Relaxed surfaces of MgCd3Se4 (I-42m)

Miller indices refer to the conventional cell with roughly a = 6.1 Å, c = 12.2 Å. A slab's termination, or an adsorbate's site, needn't be the most stable one. Unless it was free, the lattice is the bulk crystal's, which may come from another functional.

A (110) slab (9 Cd, 3 Mg and 12 Se atoms), relaxed in r2SCAN with the first 8 atoms held:
24
Lattice="7.4519 0 0 -2.482 7.0264 0 0 0 25.1887" pbc="T T F"
Cd 3.726 0 11.544
Se 3.7 2.654 11.493
Cd -1.241 3.513 11.544
Se -1.267 6.167 11.595
Mg 0 0 13.695
Se -0.002 2.575 13.695
Cd 2.485 3.513 13.695
Se 2.542 6.171 13.695
Se -1.333 6.213 7.039
Se 3.594 2.728 7.146
Cd 3.395 0.236 7.752
Cd 5.878 3.746 7.752
Mg 2.508 3.497 9.327
Cd -2.427 6.988 9.306
Se 0.082 2.627 9.417
Se 2.52 6.074 9.417
Se -1.238 6.146 15.763
Se 3.737 2.628 15.872
Cd -1.187 3.486 15.936
Cd 1.288 6.984 15.936
Cd 7.108 0.243 17.51
Mg 2.185 3.725 17.533
Se -0.026 2.717 18.17
Se 2.399 6.146 18.17

A (102) slab (15 Cd, 5 Mg and 20 Se atoms), relaxed in r2SCAN:
40
Lattice="6.0857 0 0 0 17.2103 0 0 0 23.0819" pbc="T T F"
Se 1.502 4.31 7.018
Se 1.518 8.664 7.07
Se 1.542 12.854 7.074
Se 1.423 17.204 7.138
Cd 2.71 2.145 7.743
Cd 2.717 6.476 7.717
Mg 2.753 10.752 7.704
Cd 2.705 15.055 7.741
Cd 0.151 4.315 9.28
Cd 0.146 8.61 9.315
Cd 0.151 12.9 9.305
Mg 0.096 17.205 9.321
Se 4.723 2.12 9.396
Se 4.646 10.758 9.369
Se 4.713 15.088 9.402
Se 4.659 6.457 9.452
Se 1.558 0.005 11.484
Cd 3.143 2.156 11.528
Se 1.638 4.358 11.526
Mg 3.163 6.453 11.541
Cd 3.139 15.058 11.541
Se 1.638 8.549 11.556
Cd 3.143 10.75 11.554
Se 1.558 12.901 11.598
Se 4.659 6.449 13.63
Se 4.646 2.148 13.713
Se 4.723 10.786 13.686
Se 4.713 15.028 13.68
Cd 0.151 0.006 13.777
Cd 0.146 4.297 13.767
Cd 0.151 8.591 13.802
Mg 0.096 12.911 13.761
Cd 2.71 10.762 15.338
Cd 2.705 15.062 15.341
Mg 2.753 2.154 15.377
Cd 2.717 6.431 15.365
Se 1.423 12.912 15.944
Se 1.542 0.052 16.008
Se 1.518 4.243 16.011
Se 1.502 8.596 16.064

A (001) slab (9 Cd, 3 Mg and 12 Se atoms), relaxed in r2SCAN:
24
Lattice="6.0857 0 0 0 6.0857 0 0 0 32.6315" pbc="T T F"
Cd 0 3.043 8.506
Se 4.32 1.358 8.695
Se 1.766 4.727 8.695
Cd 0 0 10.21
Mg 3.043 3.043 10.227
Se 1.533 1.578 11.722
Se 4.552 4.507 11.722
Cd 3.043 0 13.237
Cd 0 3.043 13.311
Se 4.588 1.473 14.828
Se 1.498 4.612 14.828
Mg 0 0 16.316
Cd 3.043 3.043 16.316
Se 1.498 1.473 17.804
Se 4.588 4.612 17.804
Cd 0 3.043 19.32
Cd 3.043 0 19.395
Se 4.552 1.578 20.909
Se 1.533 4.507 20.909
Cd 0 0 22.421
Mg 3.043 3.043 22.405
Se 1.766 1.358 23.937
Se 4.32 4.727 23.937
Cd 0 3.043 24.125

A (103) slab (24 Cd, 8 Mg and 32 Se atoms), relaxed in r2SCAN with the first 24 atoms held:
64
Lattice="11.3843 0 0 3.2532 11.7285 0 0 0 27.8801" pbc="T T F"
Cd 8.941 0.678 11.784
Cd 10.568 6.542 11.784
Se 11.417 1.533 12.213
Se 13.044 7.397 12.213
Mg 3.249 5.414 12.627
Mg 4.876 11.278 12.627
Se 4.006 0.43 13.042
Se 5.633 6.295 13.042
Cd 7.315 4.286 13.471
Cd 8.941 10.151 13.471
Se 9.752 5.226 13.94
Se 11.379 11.091 13.94
Cd 11.38 3.159 14.315
Cd 13.007 9.023 14.315
Se 2.456 4.092 14.69
Se 4.083 9.957 14.69
Cd 4.062 2.031 15.159
Cd 5.688 7.895 15.159
Se 6.538 2.886 15.588
Se 8.164 8.75 15.588
Mg 8.127 0.903 16.002
Mg 9.754 6.768 16.002
Se 10.511 1.784 16.417
Se 12.137 7.648 16.417
Se 7.846 2.499 7.031
Se 0.905 1.445 7.782
Se 2.579 7.368 7.781
Cd 9.719 1.156 7.906
Cd 12.061 6.015 8.523
Se 6.708 6.249 8.63
Se 4.913 0.377 8.651
Cd 4.264 5.645 8.858
Cd 5.699 11.445 8.92
Mg 7.849 3.977 8.985
Se 12.176 10.848 9.607
Mg 9.684 10.435 9.666
Se 10.355 4.773 9.789
Cd 0.821 2.779 10.017
Cd 13.806 8.823 10.062
Se 3.225 3.906 10.531
Se 4.874 9.661 10.627
Cd 4.914 1.802 10.868
Cd 6.558 7.558 10.872
Se 7.352 2.772 11.301
Se 8.985 8.617 11.294
Cd 2.364 5.545 16.934
Cd 4.003 11.494 16.894
Se 3.227 0.719 17.315
Se 4.893 6.543 17.305
Cd 6.514 4.41 17.746
Cd 8.133 10.412 17.709
Se 9.103 5.201 17.959
Cd 12.487 9.637 18.071
Se 10.559 11.381 18.117
Cd 10.888 2.987 18.871
Mg 4.965 8.515 18.873
Mg 3.491 2.643 18.964
Se 1.713 4.371 19.143
Cd 8.202 7.112 19.207
Se 3.294 10.311 19.157
Cd 7.695 1.714 19.914
Se 7.174 9.211 19.942
Se 5.676 3.323 19.965
Se 9.944 1.883 20.93
